Relaxed point defects in BeMg3Ga8Te16 (P-4)

Each is one defect in a periodic cell, named by the atoms that it adds and removes. Nearby atoms may have rearranged, and its site needn't be the most stable one. Unless it was free, the lattice is the bulk crystal's, which may come from another functional.

Ga in place of one Te atom (Be2Ga17Mg6Te31, charge +1), loosely relaxed in r2SCAN:
56
Lattice="-8.6313 -8.6313 0 8.6313 -8.6313 0 0 -8.6313 11.9058" pbc="T T T"
Ga 0.008 -12.957 0.038
Ga -0.077 -4.336 0.003
Ga 4.296 -8.589 0.248
Ga 1.847 -8.369 0.988
Te -6.559 -8.734 1.423
Te -2.2 -8.524 1.443
Te 6.644 -8.565 1.49
Te 2.095 -4.408 1.526
Te 2.086 -12.859 1.629
Te -2.044 -13.042 1.661
Te -2.059 -4.427 1.674
Ga 2.104 -15.161 2.925
Ga -2.106 -10.735 2.915
Ga 6.591 -10.756 2.964
Ga 2.12 -6.349 3.226
Te 0.194 -10.622 4.226
Te 0.204 -19.353 4.341
Te -0.123 -15.217 4.331
Te 4.371 -15.053 4.306
Te -4.393 -10.87 4.262
Te 4.287 -10.867 4.286
Te -0.197 -6.617 4.342
Te -4.202 -15.026 4.381
Ga 4.314 -12.966 5.936
Mg 0.041 -12.904 5.864
Ga 0.055 -17.273 5.959
Mg -8.594 -12.941 5.986
Ga -4.294 -12.867 5.996
Mg -4.318 -8.657 5.964
Ga 0.003 -8.679 5.988
Mg 4.331 -8.686 6.001
Te -2.013 -17.412 7.574
Te 2.083 -17.106 7.608
Te -6.361 -12.966 7.644
Te 2.233 -13.017 7.571
Te 6.393 -12.975 7.585
Te -2.186 -12.857 7.578
Te -2.061 -8.828 7.593
Te 2.058 -8.51 7.593
Ga -2.168 -15.153 8.911
Ga 2.161 -19.319 9.031
Ga 6.503 -15.226 8.991
Ga 2.134 -10.768 8.956
Te -4.198 -19.327 10.23
Te -4.451 -15.177 10.225
Te 4.228 -15.248 10.328
Te 4.41 -19.258 10.397
Te 0.029 -15.176 10.42
Te -0.067 -10.742 10.447
Te 0.089 -23.813 10.45
Te -0.084 -19.347 10.474
Mg -4.209 -21.584 11.838
Ga -4.373 -17.257 11.826
Be -0.254 -17.217 11.877
Mg -4.29 -12.952 11.896
Be 0.008 -8.649 11.889

Ga in place of one Te atom (Be2Ga17Mg6Te31, charge +3), loosely relaxed in r2SCAN:
56
Lattice="-8.6313 -8.6313 0 8.6313 -8.6313 0 0 -8.6313 11.9058" pbc="T T T"
Be 0.041 -8.662 0.016
Mg 4.295 -4.313 0.014
Ga -0.056 -12.914 0.063
Te -6.504 -8.711 1.434
Te -2.093 -8.578 1.41
Te 6.569 -8.565 1.398
Te 2.09 -8.698 1.493
Te 2.088 -12.813 1.597
Te -2.106 -13.013 1.671
Te 2.028 -4.176 1.71
Ga -2.056 -5.752 2.315
Ga 2.116 -15.115 2.853
Ga -2.144 -10.757 3.013
Ga 2.15 -6.505 2.957
Ga 6.533 -10.287 3.314
Te -0.114 -15.169 4.244
Te 0.221 -19.291 4.349
Te 4.403 -14.999 4.287
Te -4.425 -10.858 4.333
Te 4.224 -10.883 4.267
Te 0.137 -10.659 4.287
Te -4.246 -15.011 4.352
Te -0.087 -6.506 4.387
Ga 0.074 -17.156 5.935
Mg 0.018 -12.932 5.89
Mg 0.017 -21.511 6.042
Mg -4.327 -17.254 5.992
Ga -4.291 -12.928 5.997
Ga 4.379 -12.918 5.995
Ga -0.047 -8.684 5.969
Mg -4.274 -8.632 5.977
Te -1.989 -17.399 7.519
Te 2.089 -16.963 7.576
Te 2.252 -12.997 7.555
Te -2.186 -12.854 7.59
Te -2.054 -8.757 7.62
Te 2.016 -8.492 7.555
Te -6.363 -12.892 7.674
Te 6.415 -12.855 7.651
Ga -2.097 -15.148 8.857
Ga 2.15 -10.736 8.925
Ga 2.144 -19.196 8.953
Ga 6.515 -15.141 8.992
Te -4.392 -15.35 10.102
Te -4.199 -19.373 10.245
Te 4.457 -19.264 10.235
Te 4.213 -15.19 10.284
Te -0.08 -19.318 10.441
Te 0.063 -15.233 10.441
Te -0.103 -10.747 10.42
Te 0.081 -23.784 10.485
Mg 3.452 -21.631 11.151
Ga 0.378 -12.999 11.674
Ga -4.338 -17.301 11.819
Be -8.563 -17.269 11.892
Ga 4.275 -17.248 11.893

Ga in place of one Te atom (Be2Ga17Mg6Te31, charge +5), loosely relaxed in r2SCAN:
56
Lattice="-8.6313 -8.6313 0 8.6313 -8.6313 0 0 -8.6313 11.9058" pbc="T T T"
Ga -0.025 -12.892 0.027
Mg 4.32 -12.882 0.009
Ga -4.293 -8.557 0.003
Mg -4.348 -12.714 0.105
Be 0 -8.738 0.055
Ga 4.284 -8.719 0.097
Ga 0.091 -4.053 0.14
Te -6.587 -8.666 1.381
Te 2.06 -8.65 1.49
Te -2.065 -8.537 1.466
Te 6.538 -8.464 1.462
Te -2.068 -13.015 1.633
Te 2.043 -12.773 1.605
Te -2.02 -4.355 1.603
Te 2.093 -4.125 1.735
Ga 2.046 -15.082 2.799
Ga 6.611 -10.688 2.873
Ga -2.069 -10.745 2.951
Ga 2.079 -6.451 2.993
Te 4.387 -15.17 4.075
Te -0.166 -15.175 4.238
Te 4.276 -10.885 4.162
Te 0.187 -19.254 4.32
Te -4.261 -15.022 4.309
Te -4.369 -10.869 4.296
Te 0.218 -10.618 4.314
Te -0.198 -6.503 4.308
Ga 4.887 -13.063 5.385
Mg -0.493 -12.88 5.624
Ga -0.177 -17.187 5.85
Mg 0.021 -21.512 5.943
Ga -4.369 -12.946 5.946
Mg 4.355 -8.684 5.899
Mg -4.143 -8.625 5.866
Ga -0.024 -8.558 5.912
Te 2.076 -17.303 7.417
Te 6.279 -12.827 7.536
Te 2.085 -8.356 7.477
Te -2.06 -17.429 7.598
Te -6.416 -13.022 7.631
Te -2.298 -12.818 7.64
Te -2.024 -8.791 7.59
Ga -2.292 -15.146 8.818
Ga 6.606 -15.13 8.783
Ga 2.12 -19.499 9.111
Ga 2.084 -15.622 9.342
Ga 2.061 -10.074 9.361
Te -4.215 -19.247 10.213
Te 4.454 -19.265 10.257
Te -4.445 -15.142 10.289
Te 0.034 -23.728 10.423
Te -0.148 -19.327 10.42
Te 4.366 -15.104 10.41
Te -0.218 -10.622 10.411
Te -0.12 -15.119 10.566
Be -0.071 -25.783 11.871

Ga in place of one Te atom (Be2Ga17Mg6Te31, charge -1), relaxed in r2SCAN:
56
Lattice="-8.6313 -8.6313 0 8.6313 -8.6313 0 0 -8.6313 11.9058" pbc="T T T"
Ga -0.011 -12.952 0.001
Mg 4.284 -4.364 0.012
Ga 0.043 -4.326 0.066
Ga 4.155 -8.735 0.162
Ga 1.866 -8.406 1.153
Te -6.569 -8.677 1.432
Te 6.578 -8.583 1.408
Te -2.118 -8.545 1.405
Te -2.058 -13.025 1.635
Te 2.08 -12.823 1.582
Te -2.047 -4.4 1.644
Te 2.076 -4.311 1.69
Ga 2.088 -15.104 2.924
Ga -2.1 -10.721 2.911
Ga 6.59 -10.725 2.927
Ga 2.063 -6.735 2.964
Te 0.181 -10.578 4.244
Te -0.151 -15.178 4.308
Te -4.285 -14.998 4.341
Te 4.361 -15.014 4.293
Te -4.358 -10.84 4.295
Te 4.294 -10.819 4.278
Te 0.178 -19.308 4.355
Te -0.188 -6.502 4.408
Mg 0.025 -12.872 5.857
Ga 4.323 -12.918 5.927
Mg -0.002 -21.538 6.007
Mg -4.29 -17.228 5.966
Ga 0.036 -17.231 5.954
Mg 4.327 -17.245 5.965
Ga -4.288 -12.93 5.952
Ga -0.026 -8.573 5.96
Te -2.024 -17.376 7.578
Te 2.079 -17.125 7.597
Te -6.364 -12.974 7.601
Te 2.228 -12.994 7.551
Te -2.181 -12.87 7.566
Te 6.361 -12.883 7.617
Te -2.058 -8.772 7.602
Te 2.061 -8.517 7.568
Ga 2.158 -19.369 9.009
Ga 6.464 -15.164 9.001
Ga -2.103 -15.126 8.95
Ga 2.125 -10.749 8.964
Te -4.415 -15.199 10.236
Te -4.229 -19.354 10.287
Te 4.453 -19.332 10.263
Te 4.217 -15.262 10.333
Te 0.077 -23.814 10.438
Te -0.126 -19.402 10.38
Te 0.065 -15.189 10.465
Te -0.068 -10.743 10.454
Ga -4.346 -17.265 11.868
Be -0.104 -17.342 11.862
Mg -4.278 -12.946 11.865
Be -0.009 -8.644 11.887

Ga in place of one Te atom (Be2Ga17Mg6Te31, charge -3), relaxed in r2SCAN:
56
Lattice="-8.6313 -8.6313 0 8.6313 -8.6313 0 0 -8.6313 11.9058" pbc="T T T"
Ga -0.037 -12.962 0.022
Mg 4.342 -12.764 0.001
Ga -4.262 -8.598 0.048
Ga -0.011 -4.296 0.014
Be -0.032 -0.052 0.024
Be -0.013 -8.661 0.062
Te 2.028 -8.757 1.444
Te -6.536 -8.668 1.417
Te 6.667 -8.676 1.48
Te -2.039 -8.597 1.543
Te -2.123 -13.08 1.604
Te 2.041 -12.886 1.625
Te -2.047 -4.477 1.642
Te 2.098 -4.331 1.59
Ga 6.652 -10.799 2.932
Ga 2.034 -6.621 2.919
Ga 2.116 -15.165 2.977
Ga -2.053 -10.831 2.998
Te 4.371 -10.881 4.245
Te 0.265 -19.388 4.327
Te -0.178 -15.264 4.299
Te -4.308 -15.074 4.315
Te 4.383 -15.039 4.294
Te -4.352 -10.912 4.337
Te -0.157 -6.647 4.373
Te 0.127 -10.84 4.514
Ga -0.023 -17.331 5.915
Mg 4.298 -17.254 5.934
Mg -8.464 -13.018 5.91
Mg 4.258 -8.704 5.939
Ga -4.298 -13.003 5.989
Ga 0.019 -8.687 6.043
Ga 4.227 -12.888 6.073
Mg 0.174 -13.226 6.16
Te 6.582 -12.735 7.43
Te 2.017 -17.218 7.541
Te -2.09 -17.38 7.561
Ga 2.334 -13.098 7.622
Te -2.201 -12.906 7.596
Te -2.111 -8.656 7.609
Te 2.076 -8.587 7.646
Te -6.341 -13.055 7.666
Ga 6.299 -14.911 8.808
Ga 2.247 -11.008 8.912
Ga 2.179 -19.388 9.042
Ga -2.158 -15.147 8.986
Te 3.727 -14.636 9.508
Te -0.186 -23.801 10.444
Te -4.146 -19.246 10.356
Te 4.383 -19.103 10.368
Te -4.399 -15.13 10.368
Te -0.089 -19.354 10.458
Te 0.029 -15.205 10.476
Te 0.003 -10.72 10.46
Mg 4.284 -13.022 11.732
Ga 4.329 -16.583 11.804

Ga in place of one Te atom (Be2Ga17Mg6Te31, charge +2, atomic moments summing to 0.6 μB), loosely relaxed in r2SCAN:
56
Lattice="-8.6313 -8.6313 0 8.6313 -8.6313 0 0 -8.6313 11.9058" pbc="T T T"
Ga -0.054 -12.914 0.013
Ga -0.273 -4.409 0.195
Te -6.505 -8.704 1.436
Te -2.054 -8.575 1.396
Te 6.572 -8.566 1.385
Te 2.096 -8.704 1.474
Te -2.122 -12.979 1.608
Te 2.057 -12.801 1.613
Te 1.981 -4.203 1.631
Ga -1.978 -5.782 2.239
Ga 2.137 -15.115 2.857
Ga 2.171 -6.459 2.897
Ga -2.122 -10.757 3.001
Ga 6.529 -10.281 3.285
Te 0.214 -19.3 4.303
Te -0.077 -15.171 4.268
Te -4.251 -15.015 4.342
Te 4.412 -14.966 4.276
Te -4.394 -10.861 4.317
Te 4.225 -10.868 4.258
Te 0.151 -10.667 4.295
Te -0.092 -6.509 4.319
Ga 0.068 -17.192 5.932
Mg 0.032 -12.931 5.93
Ga -0.045 -8.66 5.946
Mg -4.272 -8.613 5.929
Mg 0.022 -21.527 5.991
Mg -4.341 -17.242 5.994
Ga -4.256 -12.931 5.987
Ga 4.364 -12.9 6.006
Te -2.001 -17.41 7.512
Te 2.102 -17.018 7.552
Te 2.26 -12.988 7.594
Te -6.359 -12.936 7.614
Te -2.174 -12.89 7.621
Te 6.43 -12.868 7.624
Te -2.062 -8.749 7.574
Te 2.01 -8.498 7.557
Ga 2.153 -19.257 8.925
Ga -2.007 -15.192 8.923
Ga 6.521 -15.154 8.977
Ga 2.083 -10.725 9.012
Te -4.202 -19.336 10.237
Te 4.473 -19.27 10.225
Te -4.341 -15.309 10.154
Te 4.22 -15.19 10.261
Te -0.061 -19.311 10.422
Te 0.094 -23.783 10.452
Te 0.124 -15.187 10.469
Te -0.096 -10.724 10.51
Mg 3.716 -21.628 11.373
Ga -4.326 -17.287 11.838
Be 0.065 -17.257 11.842
Be -8.559 -17.274 11.852
Ga 4.272 -17.241 11.881
Mg 4.219 -12.933 11.893

Ga in place of one Te atom (Be2Ga17Mg6Te31, charge +4, atomic moments summing to 0.5 μB), relaxed in r2SCAN:
56
Lattice="-8.6313 -8.6313 0 8.6313 -8.6313 0 0 -8.6313 11.9058" pbc="T T T"
Ga -0.016 -12.926 0.05
Mg 4.321 -12.907 -0.001
Be 0.022 -8.723 0.041
Ga 4.261 -8.676 0.035
Mg -4.326 -12.781 0.099
Ga 0.062 -4.173 0.114
Te -6.571 -8.682 1.383
Te 6.514 -8.461 1.445
Te 2.07 -8.672 1.486
Te -2.06 -8.52 1.454
Te 2.059 -12.788 1.622
Te -2.041 -4.358 1.619
Te -2.06 -13.008 1.666
Te 2.083 -4.154 1.713
Ga 2.078 -15.101 2.813
Ga 6.582 -10.681 2.869
Ga -2.08 -10.72 2.952
Ga 2.094 -6.469 2.983
Te 4.396 -15.189 4.133
Te 4.256 -10.887 4.19
Te 0.16 -19.284 4.304
Te -0.13 -15.226 4.251
Te -4.262 -15.038 4.333
Te -4.38 -10.879 4.286
Te 0.198 -10.62 4.327
Te -0.177 -6.525 4.318
Ga 4.889 -13.06 5.419
Mg -0.47 -12.918 5.614
Mg 0.013 -21.528 5.94
Ga -0.094 -17.236 5.888
Mg -4.204 -8.672 5.919
Mg 4.372 -8.691 5.937
Ga -0.043 -8.567 5.944
Ga -4.357 -12.946 5.955
Te 2.077 -17.275 7.464
Te 2.078 -8.405 7.498
Te -2.034 -17.4 7.605
Te -6.42 -12.993 7.626
Te -2.274 -12.827 7.634
Te 6.297 -12.834 7.556
Te -2.041 -8.762 7.617
Ga 2.038 -14.961 8.843
Ga -2.233 -15.132 8.886
Ga 6.541 -15.121 8.882
Ga 2.104 -19.446 9.098
Ga 2.054 -10.155 9.356
Te -4.216 -19.271 10.232
Te 4.431 -19.279 10.261
Te -4.459 -15.151 10.259
Te 0.052 -23.742 10.427
Te 4.291 -15.096 10.373
Te -0.211 -10.661 10.446
Te -0.137 -19.347 10.455
Te -0.066 -15.136 10.549
Be -0.065 -25.8 11.883
Ga -4.288 -17.185 11.893

Ga in place of one Mg atom (Be2Ga17Mg5Te32, charge -1), relaxed in r2SCAN:
56
Lattice="-8.6313 -8.6313 0 8.6313 -8.6313 0 0 -8.6313 11.9058" pbc="T T T"
Ga 0.029 -12.955 0.045
Be -0.012 -8.634 0.049
Be 8.607 -8.625 0.011
Ga 0.041 -4.321 0.061
Te -2.135 -8.567 1.394
Te 6.543 -8.53 1.423
Te -6.588 -8.724 1.466
Te 2.055 -8.727 1.521
Te 2.123 -12.892 1.62
Te -2.04 -4.376 1.646
Te 2.128 -4.245 1.647
Te -2.021 -13.024 1.67
Ga 2.118 -15.176 2.945
Ga -2.007 -10.702 2.938
Ga 6.546 -10.7 2.937
Ga 2.101 -6.512 2.989
Te 0.338 -10.461 4.129
Te 0.161 -19.301 4.321
Te -0.092 -15.209 4.327
Te 4.379 -15.052 4.318
Te 4.265 -10.861 4.306
Te -0.162 -6.492 4.327
Te -4.248 -15.048 4.36
Te -4.242 -10.916 4.373
Ga -0.375 -12.727 5.729
Mg -0.054 -21.513 5.944
Ga 0.056 -17.244 5.948
Ga 4.206 -12.964 5.945
Ga 0.045 -8.567 5.91
Mg -4.287 -17.289 5.997
Mg -4.283 -8.657 5.978
Ga -4.277 -12.988 6.065
Te 1.987 -12.974 7.409
Te -1.999 -17.387 7.584
Te 2.096 -17.151 7.597
Te -6.452 -13.01 7.599
Te 6.327 -12.901 7.569
Te -1.994 -8.764 7.561
Te 2.071 -8.509 7.588
Te -2.303 -12.882 7.853
Ga 2.078 -10.798 8.917
Ga 2.155 -19.398 8.987
Ga -2.105 -15.2 9.049
Ga 6.524 -15.15 8.959
Te -4.244 -19.417 10.208
Te 4.468 -19.364 10.239
Te 4.226 -15.167 10.209
Te -4.412 -15.254 10.275
Te 0.096 -23.799 10.448
Te -0.047 -19.351 10.478
Te 0.117 -15.193 10.499
Te -0.077 -10.732 10.474
Ga -4.39 -17.349 11.838
Ga 4.256 -17.27 11.844
Mg -4.26 -21.618 11.901
Mg -4.267 -12.983 11.867

Ga in place of one Be atom (BeGa17Mg6Te32, charge +1), relaxed in r2SCAN:
56
Lattice="-8.6313 -8.6313 0 8.6313 -8.6313 0 0 -8.6313 11.9058" pbc="T T T"
Mg 4.32 -4.323 0.005
Ga 0.002 -0.005 0.001
Ga 0 -12.891 0.056
Ga 0.007 -4.382 0.059
Te 2.072 -8.7 1.447
Te -6.415 -8.729 1.531
Te -2.058 -8.56 1.458
Te 6.431 -8.54 1.535
Te -2.06 -13.048 1.646
Te 2.081 -12.852 1.636
Te -2.072 -4.418 1.642
Te 2.072 -4.22 1.641
Ga -2.093 -10.759 2.95
Ga 2.115 -15.1 2.989
Ga 6.516 -10.797 2.988
Ga 2.093 -6.507 2.95
Te 0.144 -19.312 4.317
Te -0.149 -15.215 4.313
Te -4.268 -15.035 4.319
Te 4.393 -15.027 4.32
Te -4.373 -10.867 4.3
Te 4.226 -10.868 4.304
Te 0.151 -10.688 4.322
Te -0.156 -6.581 4.318
Mg -0.001 -12.951 5.928
Ga 0.007 -8.633 5.945
Mg 0.012 -4.32 5.924
Mg -4.314 -17.267 5.974
Ga 0.006 -17.263 5.956
Ga -4.313 -12.944 5.952
Ga 4.318 -12.942 5.952
Mg -4.315 -8.642 5.969
Te -2.047 -17.397 7.577
Te 2.059 -17.117 7.576
Te -6.392 -12.991 7.59
Te 2.239 -13.033 7.586
Te -2.226 -12.903 7.591
Te 6.406 -12.874 7.58
Te -2.044 -8.763 7.58
Te 2.054 -8.491 7.584
Ga 6.46 -15.145 8.922
Ga 2.162 -10.75 8.914
Ga 2.123 -19.355 8.956
Ga -2.126 -15.164 8.965
Te -4.434 -15.193 10.244
Te 4.193 -15.186 10.25
Te -4.219 -19.34 10.268
Te 4.414 -19.33 10.258
Te 0.1 -23.7 10.36
Te -0.078 -19.34 10.444
Te 0.083 -15.192 10.444
Te -0.102 -10.835 10.36
Ga 4.256 -17.263 11.84
Ga -4.24 -17.25 11.841
Be -0.003 -17.265 11.893
Mg -4.312 -12.952 11.895

Ga in place of one Be atom (BeGa17Mg6Te32, charge -1), relaxed in r2SCAN:
56
Lattice="-8.6313 -8.6313 0 8.6313 -8.6313 0 0 -8.6313 11.9058" pbc="T T T"
Mg -4.278 -12.955 0.038
Ga -4.293 -8.637 0.003
Ga 0.062 -4.428 0.002
Ga 4.242 -8.652 0.055
Te 1.978 -8.703 1.434
Te -6.469 -8.724 1.462
Te -2.06 -8.556 1.457
Te -1.989 -13.016 1.627
Te 2.098 -12.839 1.629
Te -2.029 -4.413 1.614
Te 2.088 -4.253 1.648
Te 6.179 -8.516 1.823
Ga 2.148 -15.163 2.903
Ga 2.118 -6.541 2.947
Ga 6.454 -10.817 3.016
Ga -2.071 -10.736 2.957
Te 0.12 -19.331 4.317
Te -0.094 -15.203 4.311
Te -4.242 -15.063 4.298
Te 4.411 -15.088 4.272
Te 4.184 -10.944 4.335
Te -4.343 -10.845 4.273
Te 0.157 -10.69 4.369
Te -0.1 -6.573 4.378
Ga 0.032 -17.262 5.933
Ga -4.388 -12.965 5.92
Ga 4.235 -13.037 5.918
Mg 4.331 -8.68 5.937
Mg -0.015 -21.557 5.983
Mg -0.027 -12.958 5.971
Mg -4.238 -8.663 5.962
Ga 0.036 -8.635 5.999
Te -2.031 -17.375 7.549
Te 2.109 -17.145 7.539
Te 6.314 -12.836 7.522
Te 2.218 -13.107 7.604
Te -6.42 -12.987 7.643
Te -2.28 -12.9 7.57
Te -2.002 -8.69 7.646
Te 2.106 -8.574 7.615
Ga 2.123 -19.341 8.992
Ga -2.113 -15.14 8.956
Ga 6.561 -15.019 8.959
Ga 2.179 -10.856 8.959
Te 0.259 -23.336 10.145
Te -0.073 -11.071 10.249
Te -4.184 -19.35 10.296
Te 4.419 -19.309 10.3
Te -4.396 -15.214 10.273
Te 4.294 -15.207 10.323
Te -0.092 -19.219 10.438
Te 0.091 -15.246 10.438
Ga 8.31 -17.143 11.676
Ga 0.041 -21.418 11.887
Be -0.043 -17.225 11.894
Mg -4.29 -12.956 11.9

Ga in place of one Mg atom (Be4Ga33Mg11Te64, charge +1), relaxed in r2SCAN:
112
Lattice="8.6313 8.6313 -11.9058 8.6313 -8.6313 -11.9058 -8.6313 8.6313 -11.9058" pbc="T T T"
Ga 6.523 6.508 -32.783
Te 8.762 6.631 -31.389
Mg 4.307 8.631 -29.743
Te 10.855 4.257 -28.133
Te 6.407 4.372 -28.133
Te 6.571 8.491 -28.119
Te 4.213 2.075 -25.457
Te 12.846 2.059 -25.472
Te 4.415 6.577 -25.469
Te 4.25 10.726 -25.469
Te 8.697 2.086 -25.255
Te 8.562 6.544 -25.257
Ga 4.333 8.639 -23.863
Be 8.62 0.006 -23.797
Ga -0.001 4.317 -23.804
Mg 4.326 4.33 -23.822
Ga 8.632 4.316 -23.777
Mg 12.936 4.303 -23.824
Ga 0.001 12.948 -23.778
Te 2.075 -0.064 -22.355
Te 10.718 -0.087 -22.36
Te 15.168 0.065 -22.379
Te 2.095 8.565 -22.378
Te 6.546 8.716 -22.36
Te 6.536 0.082 -22.348
Te 6.563 4.205 -22.171
Te 10.7 4.425 -22.171
Te 2.065 4.456 -22.19
Te 2.057 13.058 -22.155
Ga 6.526 -2.127 -20.873
Ga 10.73 2.125 -20.889
Ga 2.113 2.168 -20.911
Ga 6.533 6.505 -20.888
Ga 2.108 10.754 -20.878
Te 4.257 -2.237 -19.507
Te 12.896 -2.23 -19.499
Te 8.764 -2.049 -19.49
Te 8.501 2.058 -19.486
Te 4.361 2.218 -19.524
Te 13.009 2.218 -19.522
Te 4.251 6.415 -19.525
Te 8.761 6.576 -19.485
Te -0.133 10.636 -19.486
Te 4.364 10.863 -19.497
Te -0.125 2.15 -19.42
Te 0.121 6.483 -19.419
Ga 4.317 -4.314 -17.858
Ga 8.632 0.001 -17.863
Ga 0 4.316 -17.877
Ga 4.307 4.314 -17.922
Mg 8.633 4.316 -17.868
Mg 0 12.947 -17.898
Ga 0.004 0.016 -17.807
Mg 4.317 -0.013 -17.844
Mg -4.315 8.643 -17.845
Ga -0.006 8.619 -17.81
Mg 4.325 8.63 -17.838
Te 2.135 4.253 -16.289
Te -2.135 4.376 -16.289
Te 10.863 -4.376 -16.216
Te 6.401 -4.256 -16.218
Te 6.577 -0.142 -16.234
Te 2.069 0.149 -16.21
Te 10.683 0.147 -16.23
Te 10.908 4.258 -16.23
Te 6.357 4.371 -16.234
Te -2.068 8.478 -16.21
Te 6.582 8.482 -16.23
Te 2.06 8.768 -16.217
Ga 10.755 -2.099 -14.859
Ga 6.506 2.1 -14.855
Ga 6.508 10.73 -14.86
Ga 2.123 -2.111 -14.842
Ga -2.072 2.092 -14.828
Ga 2.072 6.538 -14.829
Ga -2.125 10.741 -14.844
Te 4.379 6.541 -13.561
Te 4.415 -2.07 -13.549
Te 4.231 2.071 -13.535
Te -4.234 6.564 -13.531
Te 8.702 -6.547 -13.367
Te 8.559 -2.082 -13.369
Te 8.703 2.093 -13.361
Te 8.559 6.539 -13.363
Te 0.105 2.089 -13.332
Te -0.107 6.542 -13.336
Ga 4.298 8.63 -11.958
Be 0.008 -0.009 -11.892
Ga 4.31 -0.011 -11.939
Be 8.635 -0.001 -11.915
Mg -4.319 4.322 -11.88
Mg 4.322 4.312 -11.882
Ga -4.311 8.648 -11.938
Be 8.626 8.631 -11.915
Ga 0.001 4.317 -11.848
Te 6.556 0.062 -10.452
Te 2.096 -0.084 -10.443
Te 6.565 -4.458 -10.284
Te 2.071 4.426 -10.252
Te -2.068 4.203 -10.25
Te 6.575 4.205 -10.25
Ga 6.516 -2.168 -9.007
Ga 2.105 2.125 -8.968
Te 4.268 -2.217 -7.62
Te -0.134 2.052 -7.585
Te 4.372 2.238 -7.6
Ga 4.324 -4.313 -6.016
Ga 0 0.001 -5.957
Mg 0.001 4.316 -5.975
Ga 4.314 4.315 -5.953
Te 2.056 0.14 -4.331
Ga 2.125 -2.099 -2.949

One Be vacancy (Be3Ga32Mg12Te64, charge -2), relaxed in r2SCAN:
111
Lattice="8.6313 8.6313 -11.9058 8.6313 -8.6313 -11.9058 -8.6313 8.6313 -11.9058" pbc="T T T"
Te 8.692 6.587 -31.446
Ga 8.628 8.631 -29.814
Te 10.837 4.269 -28.152
Te 6.577 8.489 -28.162
Te 6.395 4.363 -28.128
Ga 6.508 10.73 -26.774
Te 4.411 6.563 -25.455
Te 4.249 2.037 -25.422
Te 12.841 2.068 -25.435
Te 4.232 10.701 -25.445
Te 8.702 2.087 -25.253
Te 8.566 6.548 -25.256
Ga 4.352 -0.017 -23.769
Be 8.629 -0.002 -23.796
Ga 12.906 0.021 -23.767
Mg 4.298 4.306 -23.813
Ga 8.631 4.315 -23.769
Mg 12.953 4.3 -23.796
Ga 4.312 8.626 -23.846
Be 8.628 8.631 -23.801
Te 2.089 8.543 -22.352
Te 6.543 8.707 -22.353
Te 2.23 -0.092 -22.322
Te 10.655 -0.083 -22.344
Te 6.604 0.079 -22.346
Te 15.033 0.086 -22.327
Te 6.559 4.215 -22.166
Te 2.063 4.429 -22.183
Te 10.694 4.432 -22.158
Te 2.04 13.032 -22.191
Ga 6.522 -2.123 -20.879
Ga 2.195 2.087 -20.943
Ga 10.733 2.121 -20.879
Ga -2.112 6.503 -20.891
Ga 6.53 6.508 -20.858
Ga 2.107 10.761 -20.89
Te 12.843 -2.274 -19.476
Te 4.226 -2.218 -19.548
Te 8.742 -2.066 -19.461
Te -0.068 2.045 -19.542
Te 8.512 2.067 -19.462
Te 13.028 2.218 -19.547
Te 4.412 2.274 -19.475
Te 4.278 6.421 -19.465
Te 0.122 6.584 -19.488
Te 8.756 6.583 -19.451
Te -0.129 10.681 -19.489
Te 4.352 10.875 -19.487
Ga 4.311 -4.274 -17.878
Mg 4.31 0.012 -17.88
Ga 8.628 0.001 -17.851
Mg 12.948 -0.013 -17.88
Mg 0.022 4.288 -17.911
Ga 12.948 4.275 -17.88
Ga -0.001 8.632 -17.854
Mg -0.025 12.975 -17.91
Mg 8.62 -4.321 -17.827
Ga 12.904 -4.322 -17.825
Ga 4.354 4.323 -17.825
Mg 8.638 4.32 -17.827
Mg -4.341 8.605 -17.804
Mg 4.341 8.657 -17.804
Te 2.048 0.139 -16.257
Te 10.844 -4.422 -16.155
Te 6.363 -4.211 -16.226
Te 6.559 -0.129 -16.243
Te 10.698 0.126 -16.244
Te 10.896 4.205 -16.228
Te 2.232 4.266 -16.222
Te -2.21 4.361 -16.248
Te 6.414 4.42 -16.157
Te -2.051 8.487 -16.221
Te 6.578 8.553 -16.172
Te 2.05 8.772 -16.223
Ga 2.119 -2.099 -14.867
Ga 6.545 -6.438 -14.778
Ga 10.745 -2.109 -14.845
Ga 6.512 2.108 -14.846
Ga 10.715 6.434 -14.78
Ga 2.122 6.526 -14.837
Ga -2.126 10.735 -14.838
Te 4.213 2.07 -13.552
Te 4.394 -2.068 -13.537
Te -4.215 6.564 -13.527
Te 4.376 6.597 -13.514
Te 8.703 -6.416 -13.372
Te 8.56 -2.023 -13.355
Te 8.696 2.024 -13.353
Te 8.555 6.415 -13.378
Te -0.077 6.543 -13.35
Te 0.058 2.085 -13.348
Ga 8.643 -4.281 -11.942
Ga 4.315 0.009 -11.941
Be 8.628 0 -11.901
Mg -4.326 4.331 -11.891
Ga -0.006 4.318 -11.861
Mg 4.328 4.326 -11.908
Ga 8.614 4.284 -11.943
Te 2.086 -0.077 -10.446
Te 6.538 0.09 -10.447
Te 6.588 -4.403 -10.283
Te -2.07 4.196 -10.251
Te 6.562 4.201 -10.278
Te 2.068 4.413 -10.26
Ga 2.098 2.122 -8.951
Ga 6.429 6.543 -9.037
Te 4.273 -2.242 -7.583
Te 4.348 2.212 -7.557
Te -0.13 2.048 -7.545
Ga -0.001 -0.001 -5.891
Te 2.052 0.074 -4.267
